Relaxed surfaces of MnPd8Te2 (C2/m)

Miller indices refer to the conventional cell with roughly a = 9.0 Å, b = 4.0 Å, c = 10.3 Å, beta = 105.3°. A slab's termination, or an adsorbate's site, needn't be the most stable one. Unless it was free, the lattice is the bulk crystal's, which may come from another functional.

A (001) slab (4 Mn, 32 Pd and 8 Te atoms), relaxed in r2SCAN with the first 22 atoms held:
44
Lattice="4.0712 0 0 0 9.0428 0 0 0 32.7056" pbc="T T F"
Pd 2.036 1.821 11.603
Pd 0 6.343 11.603
Mn 0 0 12.433
Mn 2.036 4.521 12.433
Pd 0 2.7 13.262
Pd 2.036 7.222 13.262
Pd 2.036 0.836 14.153
Pd 0 5.357 14.153
Pd 2.036 3.659 15.029
Pd 0 8.18 15.029
Te 0 1.863 15.754
Te 2.036 6.385 15.754
Pd 0 4.243 16.952
Pd 2.036 8.765 16.952
Pd 2.036 2.327 17.725
Pd 0 6.849 17.725
Te 0 0.186 18.923
Te 2.036 4.708 18.923
Pd 0 2.912 19.648
Pd 2.036 7.433 19.648
Pd 2.036 1.213 20.524
Pd 0 5.735 20.524
Pd 0 0.293 7.194
Pd 2.036 4.814 7.194
Te 2.036 1.573 8.249
Pd 0 3.271 8.154
Te 0 6.094 8.249
Pd 2.036 7.792 8.154
Pd 0 0.903 9.928
Pd 2.036 5.425 9.928
Pd 0 3.694 10.832
Pd 2.036 8.215 10.832
Pd 2.036 3.852 21.422
Pd 0 8.374 21.422
Mn 0 2.023 22.25
Mn 2.036 6.545 22.25
Pd 2.036 0.207 23.038
Pd 0 4.728 23.038
Pd 2.036 2.832 24.005
Pd 0 7.353 24.005
Pd 0 1.089 24.854
Pd 2.036 5.611 24.854
Te 0 3.847 25.484
Te 2.036 8.368 25.484

A (31-2) slab (10 Mn, 80 Pd and 20 Te atoms), relaxed in r2SCAN with the first 22 atoms held:
110
Lattice="12.7182 0 0 -3.8361 12.331 0 0 0 23.7924" pbc="T T F"
Te 10.179 0.532 11.747
Te 1.902 6.697 11.747
Pd -0.296 4.948 11.751
Pd 4.145 11.113 11.751
Pd 7.797 1.634 11.879
Pd 0.214 2.135 11.86
Pd 5.288 2.719 11.916
Pd 10.161 3.315 11.876
Pd 2.516 3.898 11.933
Pd 7.652 4.399 11.913
Mn 9.945 6.1 11.896
Pd -0.48 7.8 11.879
Pd 4.655 8.301 11.86
Pd 9.729 8.884 11.916
Pd 1.884 9.48 11.876
Pd 6.957 10.064 11.933
Pd -0.625 10.565 11.913
Mn 1.668 12.265 11.896
Pd 3.027 1.086 12.042
Te 5.269 5.502 12.046
Pd 7.468 7.251 12.042
Te -3.008 11.667 12.046
Te 8.205 0.657 7.136
Te -0.073 6.823 7.136
Pd 10.914 2.16 7.196
Pd 10.504 5.059 7.21
Pd 2.636 8.326 7.196
Pd 2.227 11.225 7.21
Pd 8.318 3.404 7.327
Pd 0.394 3.962 7.315
Te 3.574 5.722 7.264
Pd 0.041 9.57 7.327
Pd 4.835 10.127 7.315
Te 8.015 11.887 7.264
Pd 5.869 1.798 7.371
Pd 5.904 4.558 7.406
Pd -2.408 7.964 7.371
Pd -2.374 10.724 7.406
Mn 3.659 0.047 7.453
Pd 3.375 3.006 7.463
Mn 8.1 6.212 7.453
Pd 7.816 9.172 7.463
Pd 1.169 1.308 7.573
Pd 5.61 7.473 7.573
Pd 9.253 1.842 9.442
Te 11.454 3.567 9.37
Pd 1.54 5.196 9.445
Pd 0.976 8.007 9.442
Te 3.176 9.732 9.37
Pd 5.981 11.361 9.445
Pd 7.028 0.222 9.569
Pd 12.015 0.84 9.62
Mn 6.819 3.065 9.61
Pd 9.109 4.731 9.623
Pd -1.249 6.388 9.569
Pd 3.738 7.005 9.62
Mn -1.458 9.231 9.61
Pd 0.832 10.896 9.623
Pd 4.518 1.363 9.662
Pd 6.606 5.889 9.675
Pd 8.959 7.528 9.662
Pd -1.671 12.054 9.675
Te 2.168 2.512 9.755
Pd 4.359 4.271 9.792
Te 6.609 8.678 9.755
Pd 8.8 10.436 9.792
Pd 11.09 1.763 14
Te 0.562 3.521 14.037
Pd 2.813 7.928 14
Te 5.003 9.687 14.037
Pd 8.842 0.145 14.118
Pd 10.93 4.671 14.13
Pd 0.565 6.31 14.118
Pd 2.653 10.836 14.13
Pd 6.339 1.303 14.17
Mn 8.63 2.968 14.183
Pd 3.434 5.194 14.173
Pd 8.42 5.811 14.224
Pd -1.938 7.468 14.17
Mn 0.353 9.134 14.183
Pd 7.875 11.359 14.173
Pd 0.143 11.977 14.224
Pd 1.19 0.838 14.347
Pd 5.631 7.003 14.347
Te 3.995 2.467 14.423
Pd 6.196 4.192 14.35
Te 8.436 8.632 14.423
Pd -2.082 10.357 14.35
Pd 1.562 4.726 16.219
Pd 6.003 10.891 16.219
Pd -0.645 3.027 16.329
Mn -0.928 5.987 16.34
Pd 3.796 9.193 16.329
Mn 3.513 12.152 16.34
Pd 9.545 1.475 16.387
Pd 9.579 4.235 16.421
Pd 1.268 7.641 16.387
Pd 1.302 10.401 16.421
Te 11.875 0.312 16.528
Pd 2.336 2.072 16.478
Pd 7.131 2.629 16.465
Te 3.598 6.477 16.528
Pd 6.777 8.237 16.478
Pd -1.147 8.795 16.465
Pd 4.945 0.975 16.582
Pd 4.535 3.873 16.596
Pd 9.386 7.14 16.582
Pd 8.976 10.039 16.596
Te 7.244 5.377 16.656
Te -1.033 11.542 16.656

A (20-1) slab (6 Mn, 48 Pd and 12 Te atoms), relaxed in r2SCAN:
66
Lattice="4.0712 0 0 0 20.2367 0 0 0 26.5814" pbc="T T F"
Te 2.036 7.374 7.149
Te 0 17.492 7.149
Pd 2.036 10.093 7.563
Pd 0 20.211 7.563
Pd 0 2.641 7.781
Pd 2.036 12.76 7.781
Pd 0 5.616 7.907
Pd 2.036 15.734 7.907
Pd 0 8.476 8.61
Pd 2.036 18.594 8.61
Mn 2.036 1.141 8.941
Mn 0 11.259 8.941
Pd 2.036 3.891 9.044
Pd 0 14.01 9.044
Pd 2.036 6.694 9.692
Pd 0 16.812 9.692
Pd 2.036 9.626 10.21
Pd 0 19.744 10.21
Pd 0 2.303 10.476
Te 0 4.942 10.541
Pd 2.036 12.421 10.476
Te 2.036 15.06 10.541
Te 0 8.459 11.607
Te 2.036 18.577 11.607
Pd 2.036 0.95 11.784
Pd 0 11.069 11.784
Pd 2.036 3.676 12.013
Pd 0 13.795 12.013
Pd 2.036 6.694 12.402
Pd 0 16.812 12.402
Pd 2.036 9.589 13.192
Pd 0 19.707 13.192
Mn 0 2.209 13.291
Mn 2.036 12.328 13.291
Pd 0 4.948 13.39
Pd 2.036 15.067 13.39
Pd 0 7.843 14.179
Pd 2.036 17.962 14.179
Pd 2.036 0.742 14.568
Pd 0 10.861 14.568
Pd 2.036 3.468 14.797
Pd 0 13.587 14.797
Te 2.036 6.078 14.974
Te 0 16.196 14.974
Te 2.036 9.595 16.04
Te 0 19.713 16.04
Pd 0 2.116 16.106
Pd 2.036 12.234 16.106
Pd 0 4.911 16.371
Pd 2.036 15.03 16.371
Pd 0 7.843 16.89
Pd 2.036 17.962 16.89
Pd 2.036 0.527 17.538
Pd 0 10.646 17.538
Mn 2.036 3.277 17.64
Mn 0 13.396 17.64
Pd 2.036 6.061 17.972
Pd 0 16.18 17.972
Pd 2.036 8.921 18.674
Pd 0 19.039 18.674
Pd 0 1.777 18.8
Pd 2.036 11.896 18.8
Pd 0 4.444 19.018
Pd 2.036 14.563 19.018
Te 0 7.163 19.433
Te 2.036 17.282 19.433

A (001) slab (4 Mn, 32 Pd and 8 Te atoms), relaxed in r2SCAN:
44
Lattice="4.0712 0 0 0 9.0428 0 0 0 33.1299" pbc="T T F"
Pd 0 4.103 7.568
Pd 2.036 8.625 7.568
Te 2.036 2.395 7.999
Te 0 6.916 7.999
Pd 0 0.945 8.989
Pd 2.036 5.466 8.989
Pd 0 3.909 10.191
Pd 2.036 8.431 10.191
Pd 2.036 2.089 10.653
Pd 0 6.61 10.653
Mn 0 0.171 11.655
Mn 2.036 4.692 11.655
Pd 0 2.769 12.553
Pd 2.036 7.291 12.553
Pd 2.036 0.962 13.239
Pd 0 5.484 13.239
Pd 2.036 3.793 14.245
Pd 0 8.314 14.245
Te 0 1.882 15.005
Te 2.036 6.403 15.005
Pd 0 4.243 16.203
Pd 2.036 8.764 16.203
Pd 2.036 2.328 16.927
Pd 0 6.849 16.927
Te 0 0.167 18.125
Te 2.036 4.689 18.125
Pd 0 2.778 18.885
Pd 2.036 7.299 18.885
Pd 2.036 1.087 19.891
Pd 0 5.609 19.891
Pd 2.036 3.801 20.576
Pd 0 8.323 20.576
Mn 0 1.878 21.474
Mn 2.036 6.4 21.474
Pd 0 4.482 22.477
Pd 2.036 9.003 22.477
Pd 2.036 2.661 22.939
Pd 0 7.183 22.939
Pd 0 1.105 24.141
Pd 2.036 5.626 24.141
Te 0 4.176 25.131
Te 2.036 8.697 25.131
Pd 2.036 2.467 25.562
Pd 0 6.989 25.562

A (31-3) slab (10 Mn, 80 Pd and 20 Te atoms), relaxed in r2SCAN with the first 42 atoms held:
110
Lattice="12.049 0 0 5.2486 14.2617 0 0 0 24.6371" pbc="T T F"
Mn 12.049 3.487 10.343
Mn 14.673 10.617 10.343
Pd 13.782 5.747 10.536
Pd 16.406 12.878 10.536
Pd 0.916 0.876 10.73
Pd 3.54 8.007 10.73
Pd 2.615 3.071 11.032
Pd 5.239 10.202 11.032
Te 4.247 5.352 11.191
Te 6.872 12.483 11.191
Pd 3.841 0.506 11.344
Pd 6.466 7.637 11.344
Pd 5.583 2.823 11.444
Pd 8.208 9.954 11.444
Te 7.802 5.107 11.597
Te 10.426 12.238 11.597
Pd 6.81 0.258 11.756
Pd 9.434 7.388 11.756
Pd 8.509 2.452 12.058
Pd 11.133 9.583 12.058
Pd 10.316 4.713 12.252
Pd 12.941 11.843 12.252
Mn 12.049 6.973 12.445
Mn 14.673 14.104 12.445
Pd 11.157 2.103 12.638
Pd 13.782 9.234 12.638
Pd 12.965 4.363 12.832
Pd 15.589 11.494 12.832
Pd 2.615 6.558 13.134
Pd 5.239 13.689 13.134
Te 1.623 1.708 13.293
Te 4.247 8.839 13.293
Pd 3.841 3.992 13.446
Pd 6.466 11.123 13.446
Pd 5.583 6.309 13.546
Pd 8.208 13.44 13.546
Te 5.177 1.463 13.699
Te 7.802 8.594 13.699
Pd 6.81 3.744 13.858
Pd 9.434 10.875 13.858
Pd 8.509 5.939 14.16
Pd 11.133 13.07 14.16
Pd 8.293 3.162 7.411
Pd 10.917 10.293 7.411
Te 9.973 5.393 7.478
Te 12.597 12.524 7.478
Pd 6.366 0.895 7.606
Pd 8.99 8.026 7.606
Pd 9.193 0.43 7.689
Pd 11.817 7.561 7.689
Pd 10.997 2.518 7.908
Pd 13.622 9.649 7.908
Pd 12.604 4.835 8.097
Pd 15.229 11.966 8.097
Mn 14.435 7.093 8.333
Mn 17.059 14.224 8.333
Pd 1.535 2.177 8.438
Pd 4.159 9.308 8.438
Pd 3.197 4.412 8.634
Pd 5.821 11.543 8.634
Pd 5.849 3.599 8.744
Pd 8.473 10.73 8.744
Te 4.035 1.517 8.84
Te 6.659 8.648 8.84
Pd 5.005 6.461 8.927
Pd 7.63 13.592 8.927
Pd 7.749 5.978 9.076
Pd 10.374 13.109 9.076
Te 7.762 1.766 9.589
Te 10.386 8.896 9.589
Pd 9.474 3.914 9.743
Pd 12.098 11.045 9.743
Pd 11.116 6.137 9.995
Pd 13.741 13.268 9.995
Pd 10.286 1.228 10.213
Pd 12.91 8.359 10.213
Pd 7.691 1.078 14.319
Pd 10.315 8.209 14.319
Mn 9.452 3.368 14.533
Mn 12.077 10.499 14.533
Pd 11.206 5.598 14.668
Pd 13.83 12.729 14.668
Pd 10.332 0.783 14.873
Pd 12.956 7.914 14.873
Pd 12.113 2.935 15.226
Pd 14.737 10.066 15.226
Te 13.75 5.126 15.374
Te 16.374 12.257 15.374
Pd 2.847 2.54 15.566
Pd 5.472 9.671 15.566
Pd 1.002 0.246 15.682
Pd 3.627 7.377 15.682
Pd 4.238 0.207 15.897
Te 5.306 5.167 15.948
Pd 6.862 7.338 15.897
Te 7.931 12.298 15.948
Pd 5.816 2.466 16.12
Pd 8.44 9.597 16.12
Pd 7.811 4.652 16.426
Pd 10.436 11.783 16.426
Mn 9.485 6.883 16.507
Mn 12.11 14.014 16.507
Pd 8.497 2.039 16.732
Pd 11.121 9.169 16.732
Pd 10.402 4.277 16.936
Pd 13.026 11.408 16.936
Pd 12.059 6.524 17.099
Pd 14.683 13.655 17.099
Te 11.024 1.651 17.337
Te 13.648 8.782 17.337

A (31-3) slab (10 Mn, 80 Pd and 20 Te atoms, net moment 0.1 μB), relaxed in r2SCAN with the first 44 atoms held:
110
Lattice="12.049 0 0 5.2486 14.2617 0 0 0 24.7904" pbc="T T F"
Mn 9.425 3.329 10.343
Mn 12.049 10.46 10.343
Pd 11.157 5.589 10.536
Pd 13.782 12.72 10.536
Pd 10.34 0.718 10.73
Pd 12.965 7.849 10.73
Pd 12.039 2.913 11.032
Pd 14.664 10.044 11.032
Te 13.672 5.194 11.191
Te 16.296 12.325 11.191
Pd 1.217 0.348 11.344
Pd 3.841 7.479 11.344
Pd 2.959 2.665 11.444
Pd 5.583 9.796 11.444
Te 5.177 4.95 11.597
Te 7.802 12.081 11.597
Pd 4.186 0.1 11.756
Pd 6.81 7.231 11.756
Pd 5.885 2.295 12.058
Pd 8.509 9.426 12.058
Pd 7.692 4.555 12.252
Pd 10.316 11.686 12.252
Mn 9.425 6.815 12.445
Mn 12.049 13.946 12.445
Pd 8.533 1.945 12.638
Pd 11.157 9.076 12.638
Pd 10.34 4.205 12.832
Pd 12.965 11.336 12.832
Pd 12.039 6.4 13.134
Pd 14.664 13.531 13.134
Te 11.048 1.55 13.293
Te 13.672 8.681 13.293
Pd 13.266 3.835 13.446
Pd 15.89 10.965 13.446
Pd 2.959 6.152 13.546
Pd 5.583 13.283 13.546
Te 2.553 1.305 13.699
Te 5.177 8.436 13.699
Pd 4.186 3.586 13.858
Pd 6.81 10.717 13.858
Pd 5.885 5.781 14.16
Pd 8.509 12.912 14.16
Pd 5.068 0.91 14.354
Pd 7.692 8.041 14.354
Pd 5.749 2.868 7.361
Pd 8.469 10.095 7.386
Pd 3.887 0.656 7.548
Te 7.699 4.982 7.483
Te 10.125 12.293 7.521
Pd 6.715 0.23 7.684
Pd 9.357 7.305 7.709
Pd 8.45 2.392 7.937
Pd 11.101 9.463 7.952
Pd 10.279 4.644 8.132
Pd 12.727 11.792 8.117
Mn 11.968 6.924 8.37
Mn 14.535 14.068 8.355
Pd 11.044 2.012 8.457
Pd 13.685 9.172 8.481
Pd 15.394 11.424 8.675
Te 1.503 1.364 8.838
Pd 13.003 4.184 8.773
Pd 6.111 10.792 8.893
Pd 2.566 6.47 8.996
Te 4.18 8.698 8.956
Pd 5.104 13.51 8.952
Pd 5.809 6.434 9.139
Pd 7.904 13.048 9.144
Pd 3.973 4.13 9.257
Te 7.725 8.632 9.46
Te 5.109 1.624 9.585
Pd 6.803 3.798 9.739
Pd 9.452 10.839 9.764
Pd 8.537 5.928 9.998
Pd 11.107 13.091 9.975
Pd 7.635 1.074 10.206
Pd 10.265 8.188 10.217
Mn 6.825 3.199 14.542
Mn 9.426 10.331 14.513
Pd 8.57 5.422 14.674
Pd 11.238 12.577 14.679
Pd 7.708 0.613 14.891
Pd 10.318 7.715 14.878
Pd 12.045 9.877 15.122
Pd 9.487 2.753 15.241
Te 11.11 4.957 15.37
Te 13.784 12.146 15.41
Pd 12.271 2.37 15.561
Pd 14.862 9.536 15.613
Pd 10.422 0.066 15.701
Pd 13.057 7.237 15.715
Pd 1.605 0.034 15.898
Te 2.674 5.01 15.943
Pd 4.231 7.189 15.894
Te 5.282 12.122 15.937
Pd 3.182 2.3 16.121
Pd 5.872 9.407 16.138
Pd 5.18 4.493 16.423
Pd 7.788 11.606 16.414
Mn 6.865 6.712 16.519
Mn 9.477 13.846 16.52
Pd 8.576 9 16.747
Pd 5.864 1.877 16.751
Pd 7.774 4.108 16.948
Pd 10.359 11.268 16.918
Pd 9.442 6.354 17.105
Pd 12.051 13.472 17.178
Te 8.374 1.477 17.361
Te 11.155 8.669 17.359
Pd 13.002 10.752 17.491

A (100) slab (4 Mn, 32 Pd and 8 Te atoms, net moment 0.2 μB), relaxed in r2SCAN with the first 22 atoms held:
44
Lattice="4.0712 0 0 0 10.0235 0 0 0 31.3054" pbc="T T F"
Pd 2.036 0.006 11.566
Mn 0 8.175 12.032
Pd 2.036 6.32 12.499
Pd 2.036 2.518 13.229
Te 0 4.543 13.177
Pd 0 0.516 13.407
Pd 2.036 8.614 13.985
Pd 0 6.811 14.506
Pd 2.036 4.885 15.083
Te 2.036 0.859 15.314
Pd 0 2.883 15.262
Pd 0 9.105 15.992
Mn 2.036 7.25 16.458
Pd 0 5.395 16.925
Te 2.036 3.618 17.603
Pd 0 1.593 17.654
Pd 2.036 9.615 17.833
Pd 0 7.69 18.411
Pd 2.036 5.886 18.932
Pd 0 3.961 19.509
Pd 2.036 1.959 19.688
Te 0 9.958 19.739
Pd 0 0.857 7.355
Mn 2.036 9.205 7.913
Pd 0 7.306 8.195
Te 2.036 5.41 8.613
Pd 0 3.524 8.653
Pd 2.036 1.578 9.043
Pd 0 9.562 9.688
Pd 2.036 7.671 10.113
Pd 0 5.772 10.638
Pd 2.036 3.833 10.789
Te 0 1.883 10.87
Pd 2.036 8.182 20.465
Mn 0 6.323 20.862
Pd 2.036 4.46 21.306
Pd 2.036 0.53 22.022
Te 0 2.651 22.047
Pd 0 8.529 22.4
Pd 2.036 6.692 22.808
Pd 0 4.937 23.204
Pd 2.036 2.84 23.713
Pd 0 0.819 24.042
Te 2.036 8.999 24.173

A (31-3) slab (10 Mn, 80 Pd and 20 Te atoms), relaxed in r2SCAN with the first 42 atoms held:
110
Lattice="12.049 0 0 5.2486 14.2617 0 0 0 24.691" pbc="T T F"
Pd 11.157 2.103 10.437
Pd 13.782 9.234 10.437
Pd 12.965 4.363 10.63
Pd 15.589 11.494 10.63
Pd 2.615 6.558 10.932
Pd 5.239 13.689 10.932
Te 1.623 1.708 11.092
Te 4.247 8.839 11.092
Pd 3.841 3.992 11.245
Pd 6.466 11.123 11.245
Pd 5.583 6.309 11.344
Pd 8.208 13.44 11.344
Te 5.177 1.463 11.497
Te 7.802 8.594 11.497
Pd 6.81 3.744 11.657
Pd 9.434 10.875 11.657
Pd 8.509 5.939 11.959
Pd 11.133 13.07 11.959
Pd 7.692 1.068 12.152
Pd 10.316 8.199 12.152
Mn 9.425 3.329 12.346
Mn 12.049 10.46 12.346
Pd 11.157 5.589 12.539
Pd 13.782 12.72 12.539
Pd 10.34 0.718 12.732
Pd 12.965 7.849 12.732
Pd 12.039 2.913 13.034
Pd 14.664 10.044 13.034
Te 13.672 5.194 13.194
Te 16.296 12.325 13.194
Pd 1.217 0.348 13.347
Pd 3.841 7.479 13.347
Pd 2.959 2.665 13.446
Pd 5.583 9.796 13.446
Te 5.177 4.95 13.599
Te 7.802 12.081 13.599
Pd 4.186 0.1 13.759
Pd 6.81 7.231 13.759
Pd 5.885 2.295 14.061
Pd 8.509 9.426 14.061
Pd 7.692 4.555 14.254
Pd 10.316 11.686 14.254
Pd 8.461 6.542 7.297
Pd 11.086 13.673 7.297
Te 7.707 1.497 7.412
Te 10.331 8.628 7.412
Pd 9.392 3.819 7.611
Pd 12.016 10.949 7.611
Pd 11.104 6.018 7.861
Pd 13.728 13.149 7.861
Pd 10.27 1.157 8.038
Pd 12.894 8.288 8.038
Mn 11.973 3.436 8.271
Mn 14.598 10.567 8.271
Pd 13.679 5.673 8.379
Pd 16.303 12.803 8.379
Pd 0.925 0.746 8.651
Pd 3.549 7.877 8.651
Pd 2.566 2.97 8.891
Te 4.138 5.145 8.853
Pd 5.19 10.101 8.891
Te 6.762 12.276 8.853
Pd 5.81 2.937 9.047
Pd 8.434 10.068 9.047
Pd 3.99 0.63 9.179
Pd 6.614 7.761 9.179
Te 7.699 5.148 9.394
Te 10.323 12.279 9.394
Pd 6.804 0.29 9.657
Pd 9.429 7.421 9.657
Pd 8.536 2.439 9.9
Pd 11.16 9.57 9.9
Pd 10.247 4.715 10.108
Pd 12.872 11.845 10.108
Mn 12.047 6.95 10.271
Mn 14.671 14.081 10.271
Mn 9.427 6.839 14.42
Mn 12.051 13.97 14.42
Pd 8.602 1.943 14.583
Pd 11.226 9.074 14.583
Pd 10.314 4.218 14.791
Pd 12.938 11.349 14.791
Pd 12.045 6.367 15.034
Pd 14.669 13.498 15.034
Te 11.151 1.509 15.297
Te 13.775 8.64 15.297
Pd 2.811 6.027 15.512
Pd 5.435 13.158 15.512
Pd 13.04 3.721 15.644
Pd 15.664 10.852 15.644
Te 2.663 1.512 15.838
Pd 4.235 3.688 15.8
Te 5.287 8.643 15.838
Pd 6.859 10.819 15.8
Pd 5.876 5.911 16.04
Pd 8.5 13.042 16.04
Pd 5.17 0.985 16.312
Pd 7.795 8.116 16.312
Mn 6.876 3.221 16.42
Mn 9.5 10.352 16.42
Pd 8.579 5.5 16.653
Pd 11.204 12.631 16.653
Pd 7.745 0.64 16.83
Pd 10.37 7.77 16.83
Pd 9.457 2.839 17.08
Pd 12.082 9.97 17.08
Te 11.143 5.161 17.279
Te 13.767 12.291 17.279
Pd 10.388 0.115 17.394
Pd 13.012 7.246 17.394
